Relaxed surfaces of RuSn2Ba3SrO10 (Cmmm)

Miller indices refer to the conventional cell with roughly a = 5.8 Å, b = 29.5 Å, c = 5.8 Å. A slab's termination, or an adsorbate's site, needn't be the most stable one. Unless it was free, the lattice is the bulk crystal's, which may come from another functional.

A (010) slab (6 Ba, 20 O, 2 Ru, 4 Sn and 2 Sr atoms, net moment 4.4 μB), relaxed in RPBE:
34
Lattice="5.8884 0 0 0 5.8892 0 0 0 28.4529" pbc="T T F"
O 0 0 7.956
Ba 2.944 0 8.033
O 2.944 2.945 7.956
Sr 0 2.945 8.326
Sn 0 0 10.023
Sn 2.944 2.945 10.023
O 1.454 1.49 10.051
O 4.434 1.49 10.051
O 1.454 4.399 10.051
O 4.434 4.399 10.051
O 0 0 12.183
Ba 2.944 0 12.236
O 2.944 2.945 12.184
Ba 0 2.945 12.25
Ru 0 0 14.226
O 1.475 1.47 14.226
O 4.414 1.47 14.226
Ru 2.944 2.945 14.226
O 1.475 4.419 14.226
O 4.414 4.419 14.226
Ba 2.944 0 16.217
Ba 0 2.945 16.203
O 0 0 16.27
O 2.944 2.945 16.269
Sn 0 0 18.43
O 1.454 1.49 18.402
O 4.434 1.49 18.402
Sn 2.944 2.945 18.43
O 1.454 4.399 18.402
O 4.434 4.399 18.402
Sr 0 2.945 20.127
Ba 2.944 0 20.42
O 0 0 20.497
O 2.944 2.945 20.497

A (010) slab with H added as an adsorbate (6 Ba, 1 H, 20 O, 2 Ru, 4 Sn and 2 Sr atoms, net moment 3.8 μB), relaxed in RPBE with the first 24 atoms held:
35
Lattice="5.8884 0 0 0 5.8892 0 0 0 28.4529" pbc="T T F"
O 0 0 6.706
O 2.944 2.945 6.706
Ba 2.944 0 6.783
Sr 0 2.945 7.076
Sn 0 0 8.773
O 1.454 1.49 8.801
O 4.434 1.49 8.801
Sn 2.944 2.945 8.773
O 1.454 4.399 8.801
O 4.434 4.399 8.801
O 0 0 10.933
O 2.944 2.945 10.934
Ba 2.944 0 10.986
Ba 0 2.945 11
Ru 0 0 12.976
O 1.475 1.47 12.976
O 4.414 1.47 12.976
Ru 2.944 2.945 12.976
O 1.475 4.419 12.976
O 4.414 4.419 12.976
O 0 0 15.02
Ba 2.944 0 14.967
Ba 0 2.945 14.953
O 2.944 2.945 15.019
Sn 0.005 5.877 17.033
O 1.45 1.444 17.315
Sn 2.962 2.96 17.291
O 4.475 1.462 17.394
O 1.448 4.445 17.366
O 4.483 4.429 17.471
Sr 0.127 2.839 19.051
Ba 2.952 0.086 19.308
O 2.798 2.894 19.38
O 0.054 0.427 20.115
H 0.046 0.303 21.08

A (010) slab (6 Ba, 20 O, 2 Ru, 4 Sn and 2 Sr atoms, net moment 4.6 μB), relaxed in RPBE with the first 24 atoms held:
34
Lattice="5.8884 0 0 0 5.8892 0 0 0 28.4529" pbc="T T F"
O 0 0 6.706
O 2.944 2.945 6.706
Ba 2.944 0 6.783
Sr 0 2.945 7.076
Sn 0 0 8.773
O 1.454 1.49 8.801
O 4.434 1.49 8.801
Sn 2.944 2.945 8.773
O 1.454 4.399 8.801
O 4.434 4.399 8.801
O 0 0 10.933
O 2.944 2.945 10.934
Ba 2.944 0 10.986
Ba 0 2.945 11
Ru 0 0 12.976
O 1.475 1.47 12.976
O 4.414 1.47 12.976
Ru 2.944 2.945 12.976
O 1.475 4.419 12.976
O 4.414 4.419 12.976
O 0 0 15.02
Ba 2.944 0 14.967
Ba 0 2.945 14.953
O 2.944 2.945 15.019
O 1.274 1.671 17.064
O 4.23 1.275 17.166
Sn 2.954 2.934 17.186
O 1.67 4.603 17.158
Sn 0.012 5.881 17.187
O 4.643 4.192 17.253
Sr 0.123 2.828 18.953
Ba 2.955 5.878 19.205
O 0.064 0.146 19.255
O 2.792 2.888 19.254

A (010) slab with OH added as an adsorbate (6 Ba, 1 H, 21 O, 2 Ru, 4 Sn and 2 Sr atoms, net moment 5.3 μB), relaxed in RPBE with the first 24 atoms held:
36
Lattice="5.8884 0 0 0 5.8892 0 0 0 28.4529" pbc="T T F"
O 0 0 6.706
O 2.944 2.945 6.706
Ba 2.944 0 6.783
Sr 0 2.945 7.076
Sn 0 0 8.773
O 1.454 1.49 8.801
O 4.434 1.49 8.801
Sn 2.944 2.945 8.773
O 1.454 4.399 8.801
O 4.434 4.399 8.801
O 0 0 10.933
O 2.944 2.945 10.934
Ba 2.944 0 10.986
Ba 0 2.945 11
Ru 0 0 12.976
O 1.475 1.47 12.976
O 4.414 1.47 12.976
Ru 2.944 2.945 12.976
O 1.475 4.419 12.976
O 4.414 4.419 12.976
O 0 0 15.02
Ba 2.944 0 14.967
Ba 0 2.945 14.953
O 2.944 2.945 15.019
O 4.62 1.67 16.895
O 4.192 4.602 17.04
O 1.659 1.243 17.074
Sn 2.952 2.878 17.304
O 1.229 4.175 17.34
Sn 5.822 5.888 17.299
O 5.789 0.264 19.294
Sr 5.762 2.804 19.291
O 3.217 2.888 19.29
Ba 2.612 5.538 19.632
O 1.006 3.98 21.157
H 0.532 4.372 21.906
